Relaxed structures from a DFT study of the aqueous equilibrium [Ce(OH)3(H2O)4]⁺ ⇌ [Ce(OH)4(H2O)2] + H2O + H⁺

They can include metastable forms and fragments. Learned potentials proposed many of the starting structures.

A dissolved species (1 Ce, 9 H and 6 O atoms, charge +1, singlet), relaxed in B3LYP-D4 in a continuum of water:
16
pbc="F F F"
Ce 0.216 -0.171 0.085
O -1.947 -1.422 0.637
O -1.135 1.344 -0.732
O 1.274 -1.543 0.767
O 2.201 1.324 -0.542
O 0.233 -1.242 -2.224
O 0.037 0.972 2.364
H -1.936 -2.055 1.373
H -2.757 -0.9 0.757
H -0.702 2.134 -1.098
H 3.063 0.893 -0.663
H 2.105 1.928 -1.296
H -0.506 -1.076 -2.832
H 0.429 -2.19 -2.302
H -0.717 1.56 2.531
H 0.14 0.444 3.172

A dissolved species (1 Ce, 11 H and 7 O atoms, charge +1, singlet), relaxed in B3LYP-D4 in a continuum of water:
19
pbc="F F F"
Ce -0.328 0.251 0.191
O 0.985 -0.246 -1.993
O 0.272 0.54 2.664
O -1.972 -0.059 -1.753
O -2.234 0.645 1.11
O -0.005 2.3 -0.366
O -0.299 -1.883 0.4
O 2.252 0.197 0.583
H 2.656 -0.158 -0.226
H 0.861 0.414 -2.694
H -2.774 -0.078 1.468
H 0.985 -0.004 3.036
H -1.684 -0.666 -2.454
H 0.902 2.586 -0.565
H 0.366 -2.414 -0.068
H -0.489 0.408 3.253
H -2.85 -0.371 -1.483
H 0.773 -1.099 -2.406
H 2.582 -0.363 1.304

A dissolved species (1 Ce, 7 H and 5 O atoms, charge +1, singlet), relaxed in B3LYP-D4 in a continuum of water:
13
pbc="F F F"
Ce -0.622 0.062 0.226
O -1.412 0.732 2.077
O -1.3 -1.931 0.083
O 1.619 0.576 1.208
O -1.384 1.493 -1.129
O 0.973 -0.634 -1.642
H -1.649 0.126 2.798
H -1.666 -2.315 -0.731
H 2.363 0.77 0.615
H 1.68 1.216 1.935
H -1.712 1.25 -2.011
H 1.569 0.053 -1.984
H 1.542 -1.396 -1.446

A dissolved species (1 Ce, 9 H and 6 O atoms, charge +1, singlet), relaxed in B3LYP-D4 in a continuum of water:
16
pbc="F F F"
Ce -0.282 0.643 0.347
O 1.115 1.762 1.492
O -1.243 -0.987 -1.396
O 1.734 0.169 -1.157
O -1.108 2.111 -0.954
O 0.585 -1.619 1.194
O -1.841 0.286 1.749
H 1.679 -0.604 -1.742
H -0.855 -1.877 -1.39
H -0.096 -2.27 1.43
H 1.171 1.737 2.461
H -2.789 0.365 1.553
H -0.681 2.956 -1.166
H -1.185 -0.685 -2.317
H 2.595 0.101 -0.713
H 1.202 -2.087 0.609

A dissolved species (1 Ce, 11 H and 7 O atoms, charge +1, singlet), relaxed in B3LYP-D4 in a continuum of water:
19
pbc="F F F"
Ce 0.555 -0.586 -0.195
O -1.093 -1.976 -1.631
O 0.566 0.269 2.34
O 2.26 1.345 0.121
O -1.551 -1.352 1.209
O 1.341 -0.317 -2.243
O -1.045 1.507 -0.271
O 1.63 -1.991 0.38
H -1.136 -1.729 -2.568
H -2.013 -2.102 -1.351
H 1.389 0.098 2.824
H 0.41 1.222 2.439
H 2.426 1.89 -0.664
H 2.073 1.973 0.838
H -1.467 -0.887 2.057
H -2.422 -1.102 0.862
H 0.956 0.381 -2.794
H -0.895 2.097 -1.027
H -1.982 1.259 -0.326

A dissolved species (1 Ce, 7 H and 5 O atoms, charge +1, singlet), relaxed in B3LYP-D4 in a continuum of water:
13
pbc="F F F"
Ce 0.022 -0.154 0.634
O 0.56 1.332 -1.326
O -1.944 -0.676 1.2
O 1.455 -1.498 1.412
O 0.455 1.589 1.748
O -0.183 -1.688 -1.385
H 0.404 2.286 -1.23
H 0.194 1.088 -2.192
H -2.695 -0.06 1.17
H 2.21 -1.221 1.956
H -0.18 2.295 1.953
H 0.612 -1.778 -1.937
H -0.91 -1.514 -2.005

A dissolved species with 12 outer waters (1 Ce, 35 H and 19 O atoms, charge +1, singlet), relaxed in B3LYP-D4 in a continuum of water:
55
pbc="F F F"
Ce -0.304 1.428 -0.196
O 0.54 0.408 -2.401
O 0.613 1.64 2.138
O -2.329 0.791 -1.663
O -1.957 2.356 0.842
O 0.067 3.285 -1.137
O -0.64 -0.693 0.409
O 2.242 1.182 -0.278
H 2.422 0.639 -1.061
H 0.29 0.887 -3.228
H -2.496 1.8 1.426
H 1.396 1.056 2.278
H -2.133 -0.024 -2.153
H 0.735 3.376 -1.858
H 0.072 -1.174 0.894
H -0.071 1.355 2.798
H -3.126 0.581 -1.096
H 0.166 -0.499 -2.464
H 2.581 0.678 0.509
O -2.762 -0.683 1.989
H -1.96 -0.766 1.388
H -2.967 -1.582 2.285
O -4.38 0.25 -0.03
H -4.966 -0.457 -0.339
H -3.898 -0.131 0.746
O -0.099 1.964 -4.554
H -1.015 2.279 -4.333
H -0.131 1.636 -5.465
O 0.182 -3.79 3.603
H 0.816 -4.332 4.099
H -0.479 -4.425 3.284
O 2.751 -0.058 2.033
H 2.347 -0.956 1.939
H 3.611 -0.159 2.505
O -2.512 2.747 -3.612
H -3.289 2.585 -4.167
H -2.559 2.07 -2.896
O 1.499 -3.677 -0.812
H 0.793 -3.172 -1.284
H 2.311 -3.501 -1.311
O 1.341 -2.303 1.578
H 0.953 -2.884 2.272
H 1.467 -2.86 0.772
O -0.504 -2.094 -1.854
H -1.348 -2.468 -2.149
H -0.69 -1.619 -0.992
O 1.809 3.534 -3.333
H 1.207 2.984 -3.886
H 2.603 2.992 -3.214
O 5.179 -0.215 3.335
H 5.145 -0.699 4.175
H 5.858 -0.676 2.817
O -1.377 0.848 3.831
H -1.079 0.288 4.563
H -1.922 0.256 3.257

A dissolved species with 12 outer waters (1 Ce, 35 H and 19 O atoms, charge +1, singlet), relaxed in B3LYP-D4 in a continuum of water:
55
pbc="F F F"
Ce -0.434 1.438 0.004
O 0.282 1.027 -2.418
O 0.414 1.233 2.357
O -2.519 1.357 -1.476
O -2.026 2.24 1.212
O 0.217 3.469 -0.295
O -0.853 -0.732 0.263
O 2.116 0.889 -0.057
H 2.33 0.276 -0.803
H -0.423 0.6 -2.956
H -2.655 1.621 1.616
H 1.186 0.633 2.479
H -2.444 0.758 -2.254
H 1.161 3.588 -0.54
H -1.091 -1.242 -0.542
H -0.292 0.917 2.977
H -3.306 1.049 -0.955
H 1.054 0.418 -2.482
H 2.417 0.425 0.765
O -2.971 -0.874 1.872
H -3.207 -1.8 2.03
H -2.171 -0.893 1.267
O 4.884 -0.925 3.605
H 4.848 -1.684 4.208
H 5.629 -1.12 3.014
O 3.04 3.399 -0.745
H 3.301 3.364 -1.677
H 2.852 2.463 -0.499
O 2.388 -0.714 -2.235
H 2.099 -1.638 -2.022
H 3.186 -0.786 -2.78
O -4.576 0.476 0.068
H -5.179 -0.138 -0.377
H -4.098 -0.069 0.74
O 1.347 -3.092 -1.444
H 1.298 -2.997 -0.457
H 1.773 -3.946 -1.617
O 0.981 -2.442 1.174
H 0.551 -3.095 1.747
H 0.263 -1.792 0.913
O -1.832 -0.317 -3.518
H -2.126 -0.474 -4.428
H -1.667 -1.199 -3.102
O -1.621 0.354 3.944
H -1.351 -0.308 4.597
H -2.163 -0.141 3.282
O 2.539 -0.46 2.237
H 2.11 -1.309 1.976
H 3.371 -0.669 2.723
O -1.259 -2.451 -1.986
H -0.34 -2.802 -1.896
H -1.849 -3.211 -1.874
O -1.859 4.087 -2.112
H -2.254 3.2 -1.999
H -1.071 4.037 -1.528

A dissolved species with 12 outer waters (1 Ce, 35 H and 19 O atoms, charge +1, singlet), relaxed in B3LYP-D4 in a continuum of water:
55
pbc="F F F"
Ce -0.858 -1.628 -0.412
O 0.649 -0.823 -2.368
O -1.01 -1.939 2.087
O -2.228 -0.227 -2.122
O -2.886 -2.317 -0.247
O -0.776 0.51 0.36
O -0.35 -3.524 -1.191
O 1.48 -1.834 0.469
H 2.146 -1.878 -0.257
H 0.662 0.16 -2.273
H -3.597 -1.65 -0.224
H -0.656 -2.779 2.417
H -1.812 0.641 -2.245
H -0.239 0.598 1.163
H 0.57 -3.834 -1.37
H -0.618 -1.228 2.663
H -3.115 -0.044 -1.714
H 0.159 -1.022 -3.203
H 1.79 -1.107 1.078
O 3.127 -1.808 -1.761
H 2.331 -1.389 -2.159
H 3.749 -1.069 -1.543
O -1.118 -1.458 -4.368
H -1.165 -0.908 -5.164
H -1.763 -1.063 -3.744
O 2.275 -4.426 -1.657
H 2.735 -3.56 -1.737
H 2.366 -4.841 -2.528
O -1.998 1.921 3.632
H -1.583 2.811 3.703
H -2.424 1.902 2.745
O -0.034 0.098 3.572
H -0.755 0.79 3.619
H 0.16 -0.14 4.491
O -4.465 0.129 -0.654
H -5.295 0.513 -0.973
H -4.086 0.78 -0.01
O 4.722 0.284 -0.996
H 4.083 0.951 -0.645
H 5.183 0.731 -1.722
O -0.72 4.373 3.934
H -0.124 4.584 3.198
H -1.318 5.136 3.986
O -3.019 1.739 1.02
H -2.991 2.633 0.646
H -2.163 1.301 0.726
O 2.323 0.136 2.088
H 2.428 0.895 1.472
H 1.523 0.309 2.631
O 2.825 1.977 0.063
H 2.04 2.019 -0.541
H 3.072 2.896 0.244
O 0.612 1.767 -1.5
H 0.15 2.523 -1.89
H 0.008 1.391 -0.791

A dissolved species with 12 outer waters (1 Ce, 35 H and 19 O atoms, charge +1, singlet), relaxed in B3LYP-D4 in a continuum of water:
55
pbc="F F F"
Ce -0.261 1.01 0.724
O 1.133 0.744 -1.362
O 0.327 1.334 3.151
O -1.861 0.695 -1.154
O -2.22 0.987 1.708
O -0.222 3.126 0.329
O -0.014 -1.191 0.75
O 2.32 1.144 1.122
H 2.741 0.744 0.344
H 0.896 1.307 -2.141
H -2.968 0.521 1.29
H 1.101 0.812 3.465
H -1.583 0.321 -2.029
H 0.632 3.56 0.562
H 0.366 -1.534 -0.087
H -0.431 1.136 3.752
H -2.673 0.207 -0.878
H 1.024 -0.186 -1.663
H 2.616 0.63 1.915
O -1.025 -0.249 -3.587
H -0.533 0.582 -3.762
H -0.351 -0.868 -3.239
O -2.239 -2.676 0.658
H -1.42 -2.121 0.8
H -2.329 -3.236 1.443
O 2.993 -3.275 -2.706
H 3.298 -3.051 -3.6
H 3.742 -3.05 -2.132
O 1.247 -2.44 2.783
H 1.764 -3.167 2.404
H 0.782 -2.017 2.01
O 2.365 3.936 1.149
H 2.948 4.272 0.452
H 2.516 2.965 1.16
O 0.312 2.202 -3.515
H -0.208 2.929 -3.078
H 0.952 2.635 -4.099
O -2.087 0.896 4.357
H -2.285 0.876 3.377
H -2.227 -0.012 4.666
O -1.432 -3.615 -1.792
H -1.19 -4.553 -1.755
H -1.773 -3.4 -0.89
O 0.694 -1.91 -2.01
H -0.036 -2.577 -1.949
H 1.507 -2.405 -2.266
O 2.58 -0.202 3.438
H 2.205 -1.111 3.284
H 3.284 -0.286 4.097
O -3.92 -0.645 0.024
H -3.458 -1.487 0.262
H -4.772 -0.895 -0.364
O -1.124 3.969 -2.075
H -0.802 3.712 -1.169
H -0.902 4.907 -2.17

A dissolved species with 12 outer waters (1 Ce, 33 H and 18 O atoms, charge +1, singlet), relaxed in B3LYP-D4 in a continuum of water:
52
pbc="F F F"
Ce -1.694 1.334 1.465
O -0.63 2.403 2.983
O -2.227 -0.32 -0.332
O 0.693 0.691 0.763
O -1.998 2.803 -0.045
O -1.098 -0.897 2.682
O -3.603 1.277 2.424
H 0.698 -0.293 0.75
H -2.229 -1.284 -0.095
H -1.861 -1.412 2.989
H 0.342 2.376 3.028
H -4.431 1.273 1.916
H -1.285 2.856 -0.715
H -1.605 -0.24 -1.112
H 1.288 0.953 1.529
H -0.637 -1.462 2.027
O 2.938 2.357 -2.635
H 2.937 2.126 -3.577
H 1.984 2.424 -2.384
O 0.566 -2.14 0.693
H 1.25 -2.616 1.188
H 0.887 -2.119 -0.247
O 4.59 0.736 1.438
H 5.059 -0.069 1.706
H 4.178 0.515 0.57
O -2.069 -2.967 0.267
H -2.196 -3.529 -0.511
H -1.097 -2.924 0.401
O 0.367 2.299 -1.648
H -0.029 1.516 -2.099
H 0.607 1.926 -0.777
O 2.252 1.363 2.792
H 1.99 0.672 3.444
H 3.137 1.108 2.438
O 1.051 -0.456 4.483
H 0.27 -0.657 3.923
H 1.471 -1.315 4.644
O -0.653 -0.094 -2.482
H -1.272 -0.348 -3.209
H 0.061 -0.768 -2.427
O 3.094 0.237 -0.877
H 2.302 0.492 -0.364
H 3.173 0.955 -1.552
O 1.465 -1.758 -1.84
H 2.181 -1.109 -1.626
H 1.879 -2.458 -2.367
O -2.709 -0.579 -4.221
H -3.391 -0.448 -3.517
H -2.828 -1.492 -4.523
O -4.392 -0.054 -2.088
H -5.054 -0.736 -1.897
H -3.719 -0.146 -1.375

A dissolved species with 12 outer waters (1 Ce, 33 H and 18 O atoms, charge +1, singlet), relaxed in B3LYP-D4 in a continuum of water:
52
pbc="F F F"
Ce -1.987 1.692 0.734
O -0.955 2.83 2.228
O -2.724 0.269 -1.182
O 0.165 1.705 -0.532
O -2.97 3.362 -0.196
O -0.7 -0.364 1.597
O -3.54 0.718 1.826
H 0.264 1.003 -1.194
H -2.616 -0.705 -1.022
H -1.373 -1.019 1.904
H -0.289 2.361 2.771
H -3.489 -0.238 2.024
H -3.928 3.367 -0.356
H -2.254 0.467 -2.034
H 0.989 1.666 0.032
H -0.207 -0.825 0.874
O 3.354 1.026 -2.433
H 3.316 1.925 -2.013
H 3.992 1.09 -3.159
O 0.415 -1.778 -0.462
H 1.074 -2.468 -0.297
H 0.716 -1.293 -1.27
O -2.281 -2.352 -0.627
H -2.551 -3.05 -1.269
H -1.297 -2.306 -0.644
O -2.81 -2.058 2.014
H -2.818 -2.865 2.55
H -2.722 -2.346 1.071
O 3.227 3.345 -1.002
H 2.508 3.937 -1.271
H 2.905 2.91 -0.182
O 1.041 -0.365 -2.733
H 1.187 -1.028 -3.426
H 1.881 0.162 -2.693
O 3.697 -0.495 -0.138
H 3.069 -1.231 -0.201
H 3.654 -0.054 -1.019
O 1.017 1.025 3.277
H 0.437 0.365 2.836
H 1.393 0.593 4.078
O 2.361 1.636 0.997
H 1.992 1.441 1.894
H 2.848 0.826 0.711
O -3.154 -4.285 -2.386
H -3.211 -3.963 -3.3
H -2.576 -5.062 -2.44
O -1.355 0.865 -3.447
H -1.698 0.453 -4.254
H -0.475 0.448 -3.296
O 2.14 -0.07 5.562
H 2.831 -0.725 5.372
H 1.508 -0.542 6.127

A dissolved species with 12 outer waters (1 Ce, 33 H and 18 O atoms, charge +1, singlet), relaxed in B3LYP-D4 in a continuum of water:
52
pbc="F F F"
Ce -0.15 1.86 -0.701
O 1.173 2.626 0.832
O -1.213 0.054 -2.183
O 1.814 0.529 -1.71
O 0.183 3.302 -2.244
O -0.109 -0.153 0.831
O -2.038 2.527 -0.051
H 1.659 -0.444 -1.614
H -0.658 -0.743 -2.146
H -0.509 -0.988 0.465
H 0.877 2.623 1.773
H -2.657 1.952 0.464
H 0.727 3.025 -3.006
H -1.188 0.347 -3.142
H 2.568 0.743 -1.109
H 0.817 -0.415 1.054
O -1.042 -3.367 2.537
H -0.261 -2.89 2.917
H -0.881 -4.305 2.717
O -0.975 0.925 -4.685
H -0.015 1.163 -4.655
H -1.05 0.232 -5.358
O -3.321 -1.075 -0.773
H -2.73 -0.596 -1.399
H -4.083 -1.365 -1.297
O 1.614 1.653 -4.211
H 2.37 1.542 -4.806
H 1.838 1.17 -3.382
O 2.438 -1.182 1.204
H 2.275 -1.64 0.352
H 2.947 -0.37 0.978
O -3.688 0.749 1.334
H -3.605 0.044 0.655
H -3.022 0.532 2.022
O 1.104 -1.951 3.518
H 0.756 -1.133 3.905
H 1.62 -1.656 2.734
O -1.072 -2.516 -0.041
H -1.976 -2.218 -0.286
H -1.127 -2.92 0.862
O 3.425 1.251 0.386
H 2.675 1.86 0.641
H 4.245 1.762 0.449
O 1.383 -2.133 -1.242
H 1.65 -2.832 -1.857
H 0.489 -2.381 -0.909
O -1.507 0.396 3.086
H -1.501 -0.348 3.707
H -0.962 0.104 2.313
O 0.206 2.556 3.484
H -0.407 1.785 3.464
H 0.892 2.312 4.123

A dissolved species with 12 outer waters (1 Ce, 33 H and 18 O atoms, charge +1, singlet), relaxed in B3LYP-D4 in a continuum of water:
52
pbc="F F F"
Ce -0.731 1.376 -0.019
O 0.62 2.614 1.098
O -1.914 -0.187 -1.528
O 1.226 0.493 -1.386
O -1.076 2.741 -1.617
O -0.044 -0.437 1.589
O -2.59 1.652 1.082
H 1.282 -0.499 -1.366
H -1.676 -1.146 -1.423
H -0.631 -1.234 1.591
H 0.435 2.838 2.041
H -3.356 2.088 0.677
H -1.341 2.366 -2.48
H -1.79 0.075 -2.474
H 2.01 0.809 -0.865
H 0.897 -0.76 1.502
O -0.727 0.47 4.108
H -0.366 0.12 3.258
H -0.278 -0.028 4.807
O -1.501 0.985 -3.931
H -0.533 0.972 -4.142
H -1.968 0.821 -4.764
O -2.483 -4.85 -2.14
H -3.062 -4.575 -2.869
H -1.86 -5.473 -2.547
O -1.248 -2.72 -0.913
H -1.69 -3.485 -1.352
H -1.561 -2.704 0.021
O -1.966 -2.376 1.72
H -1.836 -3.071 2.382
H -2.532 -1.68 2.156
O -0.036 3.115 3.77
H -0.265 2.182 4.003
H 0.725 3.336 4.327
O -3.211 -0.281 2.892
H -3.071 0.421 2.202
H -2.499 -0.085 3.536
O 3 1.398 0.453
H 2.248 1.946 0.792
H 3.739 2.012 0.24
O 2.493 -1.23 1.212
H 2.276 -1.669 0.362
H 2.836 -0.343 0.959
O 1.386 -2.196 -1.179
H 1.772 -2.71 -1.904
H 0.442 -2.493 -1.095
O 1.209 1.073 -4.08
H 1.663 0.348 -4.536
H 1.306 0.873 -3.118
O 5.072 3.118 -0.192
H 5.303 3.069 -1.133
H 5.901 2.92 0.272

A dissolved species (1 Ce, 8 H and 6 O atoms, singlet), relaxed in B3LYP-D4 in a continuum of water:
15
pbc="F F F"
Ce -0.534 0.162 0.308
O -0.778 -0.312 2.421
O 1.712 -1.187 0.328
O -2.42 1.177 -0.104
O -1.222 -1.734 -0.523
O 0.263 0.624 -2.13
O 0.733 1.908 0.663
H 0.8 2.264 1.563
H 1.885 -1.672 -0.495
H -0.671 -2.53 -0.454
H 1.101 1.109 -2.197
H -1.185 -1.136 2.73
H -2.552 2.11 0.122
H 0.381 -0.164 -2.684
H 2.488 -0.618 0.452

A dissolved species (1 Ce, 4 H and 4 O atoms, singlet), relaxed in B3LYP-D4 in a continuum of water:
9
pbc="F F F"
Ce -0.316 0.098 -0.527
O 1.26 -1.71 0.429
O 0.467 2.153 -0.332
O -2.412 0.087 0.176
O -0.34 -0.29 -2.36
H 1.684 -1.52 1.282
H 1.976 -2.015 -0.152
H 0.331 2.652 0.488
H -2.65 0.545 0.996

A dissolved species (1 Ce, 8 H and 6 O atoms, singlet), relaxed in B3LYP-D4 in a continuum of water:
15
pbc="F F F"
Ce -0.265 0.218 -0.627
O 0.513 -1.624 -1.503
O 0.636 1.606 -2.045
O -2.288 0.015 -1.422
O -0.642 1.724 0.902
O 2.014 0.027 0.646
O -0.953 -1.339 1.353
H 0.499 2.563 -1.964
H -2.959 0.695 -1.258
H -0.736 -0.987 2.232
H 1.455 -1.731 -1.709
H -1.04 1.513 1.761
H 2.315 -0.886 0.782
H -0.54 -2.217 1.322
H 1.991 0.422 1.532

A dissolved species (1 Ce, 6 H and 5 O atoms, singlet), relaxed in B3LYP-D4 in a continuum of water:
12
pbc="F F F"
Ce 0.431 0.268 0.132
O 0.72 -0.472 -1.88
O -2.063 0.019 -0.559
O 2.498 0.673 0.667
O 0.054 -1.249 1.627
O -0.245 2.304 0.418
H 1.172 -1.316 -2.038
H -2.289 -0.87 -0.878
H -2.699 0.203 0.151
H 3.141 -0.042 0.8
H 0.36 -2.161 1.502
H -1.079 2.644 0.059

A dissolved species (1 Ce, 10 H and 7 O atoms, singlet), relaxed in B3LYP-D4 in a continuum of water:
18
pbc="F F F"
Ce -0.496 -0.348 -0.109
O -1.217 -2.419 -0.226
O -0.609 2.312 -0.198
O 1.894 0.844 0.364
O 1.574 -1.881 0.559
O 0.374 -0.209 -2.121
O -0.68 -0.089 2.061
O -2.546 0.17 -0.689
H -1.555 0.037 2.459
H -2.779 1.021 -1.088
H -0.717 -3.141 0.183
H -1.48 2.657 0.056
H 0.034 -0.781 -2.826
H 1.816 -2.537 -0.113
H 2.192 1.394 -0.378
H 2.27 -1.202 0.525
H 1.908 1.431 1.136
H 0.018 2.741 0.406

A dissolved species with 12 outer waters (1 Ce, 32 H and 18 O atoms, singlet), relaxed in B3LYP-D4 in a continuum of water:
51
pbc="F F F"
Ce 0.494 0.874 -1.378
O 1.888 -0.564 -2.211
O 1.355 2.61 -2.31
O -1.19 0.276 -2.64
O -0.907 2.006 0.008
O 2.175 1.147 0.61
O 0.001 -0.988 0.359
H 1.471 3.46 -1.828
H -2.059 0.47 -2.234
H 0.045 -0.579 1.242
H 2.628 -0.801 -1.621
H -1.838 1.767 -0.18
H 2.698 0.303 0.585
H 0.59 -1.784 0.395
H 1.594 1.088 1.396
O -2.572 -4.145 -0.15
H -2.691 -3.21 0.154
H -2.549 -4.675 0.66
O -2.698 -1.476 0.477
H -2.76 -1.204 1.425
H -1.736 -1.348 0.294
O -1.086 -2.307 -3.563
H -0.75 -2.873 -2.839
H -1.115 -1.39 -3.192
O -0.64 4.6 0.567
H -0.584 4.665 1.532
H -0.769 3.625 0.378
O -2.479 -0.411 3.021
H -2.259 -1.038 3.726
H -1.645 0.089 2.854
O 3.483 -1.198 0.209
H 4.331 -1.446 0.606
H 2.899 -1.985 0.293
O 1.563 -3.198 0.319
H 0.995 -3.633 -0.372
H 1.486 -3.751 1.111
O -0.209 -4.102 -1.501
H -0.065 -4.967 -1.914
H -1.063 -4.186 -0.999
O -0.167 1.047 2.355
H -0.049 1.732 3.031
H -0.507 1.511 1.529
O 1.773 4.96 -0.744
H 2.451 4.515 -0.186
H 0.936 4.89 -0.227
O -3.403 0.822 -0.854
H -4.353 1.004 -0.868
H -3.294 -0.031 -0.366
O 3.65 3.48 0.697
H 3.162 2.623 0.717
H 3.77 3.723 1.627

A dissolved species with 12 outer waters (1 Ce, 32 H and 18 O atoms, singlet), relaxed in B3LYP-D4 in a continuum of water:
51
pbc="F F F"
Ce -0.086 0.533 -1.332
O 0.684 -1.316 -2.213
O 0.639 1.823 -2.901
O -2.117 0.317 -2.025
O -0.466 2.168 0.198
O 2.248 0.595 -0.239
O -0.602 -1.057 0.649
H 1.069 2.687 -2.721
H -2.853 0.368 -1.377
H -0.619 -0.659 1.554
H 1.573 -1.607 -1.953
H -1.304 2.114 0.701
H 2.654 -0.313 -0.199
H 0.015 -1.833 0.696
H 2.121 0.905 0.688
O 1.322 1.731 2.089
H 1.696 2.545 2.459
H 0.644 2.016 1.4
O -2.358 -3.665 -1.991
H -2.669 -3.189 -1.181
H -3.05 -4.315 -2.184
O -0.681 0.199 3.073
H 0.125 0.76 2.955
H -0.58 -0.265 3.918
O -3.024 -2.253 0.272
H -3.227 -2.802 1.044
H -2.141 -1.843 0.461
O 0.274 4.711 -0.119
H -0.025 3.767 0.026
H 0.717 4.964 0.705
O -4.171 0.287 0.014
H -3.708 0.782 0.726
H -3.91 -0.648 0.162
O 1.029 -3.226 0.652
H 0.668 -3.84 -0.047
H 1.058 -3.74 1.472
O 2.015 4.246 -2.226
H 2.753 3.706 -1.862
H 1.45 4.466 -1.448
O 0.054 -4.752 -1.333
H -0.092 -5.679 -1.091
H -0.842 -4.404 -1.582
O -2.707 1.679 1.939
H -2.086 1.154 2.495
H -3.11 2.33 2.532
O 3.205 -1.906 -0.31
H 2.499 -2.463 0.104
H 4.023 -2.119 0.163
O 3.966 2.481 -1.312
H 4.535 2.777 -0.586
H 3.39 1.784 -0.916

A dissolved species with 12 outer waters (1 Ce, 32 H and 18 O atoms, singlet), relaxed in B3LYP-D4 in a continuum of water:
51
pbc="F F F"
Ce 0.038 0.296 -1.654
O 0.868 -1.516 -2.629
O 1.295 1.605 -2.936
O -1.83 0.102 -2.693
O -0.607 1.993 -0.46
O 1.812 -0.098 0.205
O -1.064 -1.263 0.152
H 1.055 2.541 -3.015
H -2.681 0.459 -2.36
H -0.659 -1.031 1.022
H 1.846 -1.507 -2.72
H -1.401 2.012 0.121
H 2.272 -0.97 0.105
H -0.7 -2.149 -0.084
H 1.318 -0.177 1.059
O -4.278 1.021 -1.558
H -5.034 0.618 -2.009
H -4.147 0.48 -0.74
O 1.068 3.33 1.183
H 0.497 2.872 0.508
H 1.965 2.964 1.027
O 3.899 1.298 -2.3
H 2.95 1.458 -2.559
H 3.937 1.591 -1.366
O 2.924 -2.577 -0.073
H 3.335 -2.989 0.701
H 2.085 -3.07 -0.242
O -5.343 -2.165 1.911
H -5.313 -3.047 1.507
H -5.143 -2.321 2.848
O 3.765 -1.462 -2.54
H 3.868 -0.491 -2.391
H 3.646 -1.851 -1.65
O -3.616 -0.383 0.689
H -2.775 -0.846 0.474
H -4.199 -1.038 1.137
O 0.23 -0.406 2.398
H 0.001 0.484 2.776
H 0.52 -0.96 3.138
O -0.382 2.113 3.114
H 0.226 2.624 2.512
H -0.244 2.461 4.007
O 0.413 -3.386 -0.821
H 0.554 -2.768 -1.603
H 0.131 -4.237 -1.186
O 3.494 2.006 0.456
H 2.947 1.18 0.435
H 4.175 1.851 1.128
O -2.68 2.104 1.461
H -3.038 1.194 1.35
H -2 2.052 2.164

A dissolved species with 12 outer waters (1 Ce, 32 H and 18 O atoms, singlet), relaxed in B3LYP-D4 in a continuum of water:
51
pbc="F F F"
Ce -0.56 0.577 -1.051
O 0.014 -1.169 -2.251
O -0.054 2.015 -2.64
O -2.671 0.403 -1.371
O -0.832 2.185 0.526
O 1.799 0.622 -0.057
O -0.767 -1.129 0.856
H -0.268 2.932 -2.381
H -3.314 0.251 -0.644
H -0.572 -0.833 1.779
H 0.884 -1.118 -2.706
H -0.057 2.289 1.106
H 2.272 -0.246 -0.122
H -0.147 -1.863 0.616
H 1.757 0.871 0.904
O -2.616 1.451 2.347
H -2.971 2.23 2.801
H -1.993 1.801 1.638
O -0.932 4.4 -1.085
H -0.192 4.974 -0.838
H -0.892 3.643 -0.443
O 0.598 -3.078 -0.438
H 0.332 -2.474 -1.187
H -0.104 -3.767 -0.386
O -4.385 -0.111 0.865
H -4.052 -1.026 0.975
H -3.816 0.434 1.455
O -0.577 -0.031 3.333
H -0.718 -0.519 4.158
H -1.394 0.508 3.174
O 2.5 1.714 -3.501
H 1.553 1.852 -3.228
H 3.009 2.048 -2.73
O -1.645 -4.711 -0.251
H -1.59 -5.484 0.331
H -2.215 -4.067 0.232
O 3.615 2.475 -1.039
H 3.001 1.814 -0.64
H 4.503 2.133 -0.859
O 3.013 -1.772 -0.493
H 2.299 -2.436 -0.366
H 3.772 -2.088 0.02
O 2.689 -1.026 -3.246
H 2.686 -0.039 -3.321
H 2.965 -1.225 -2.33
O 1.453 1.551 2.438
H 0.811 0.977 2.919
H 2.194 1.698 3.044
O -3.04 -2.641 1.064
H -2.225 -2.079 1.032
H -3.12 -2.914 1.991

A dissolved species with 12 outer waters (1 Ce, 34 H and 19 O atoms, singlet), relaxed in B3LYP-D4 in a continuum of water:
54
pbc="F F F"
Ce -0.863 -0.4 -0.454
O -1.426 -2.504 -0.893
O -0.942 2.341 -0.226
O 1.458 0.61 -0.926
O 1.065 -1.944 0.402
O -1.005 0.062 -2.551
O -0.464 0.137 1.776
O -2.945 0.043 -0.046
H -0.961 0.942 1.993
H -3.158 0.85 0.462
H -1.254 -3.144 -0.176
H -1.676 2.498 0.419
H -0.304 -0.294 -3.14
H 0.658 -2.733 0.839
H 1.406 1.394 -1.542
H 1.626 -1.523 1.07
H 1.807 0.917 -0.054
H -0.13 2.497 0.281
O 1.395 2.467 -2.828
H 0.934 3.311 -2.633
H 2.332 2.655 -3.044
O -0.471 4.384 -2.071
H -0.228 5.171 -1.56
H -0.74 3.718 -1.396
O -2.015 -3.588 3.422
H -1.807 -2.65 3.667
H -1.824 -4.107 4.218
O 3.31 -0.405 -2.65
H 3.91 -1.08 -2.3
H 2.72 -0.149 -1.898
O 2.053 1.029 1.7
H 1.11 0.71 1.826
H 2.076 1.921 2.076
O -1.413 -0.981 3.936
H -0.737 -0.923 4.628
H -0.968 -0.636 3.095
O -0.363 -4.057 1.326
H -0.938 -3.949 2.128
H -0.012 -4.958 1.363
O -3.048 2.472 1.517
H -3.694 3.194 1.54
H -3.017 2.099 2.436
O 4.11 2.153 -3.429
H 4.757 2.499 -2.797
H 3.957 1.22 -3.15
O 1.022 -1.232 -4.119
H 1.862 -1.008 -3.666
H 0.727 -2.08 -3.71
O -2.991 1.329 4.005
H -2.6 1.911 4.675
H -2.45 0.504 4.04
O 0.003 -3.5 -2.919
H -0.532 -3.135 -2.153
H 0.68 -4.058 -2.509
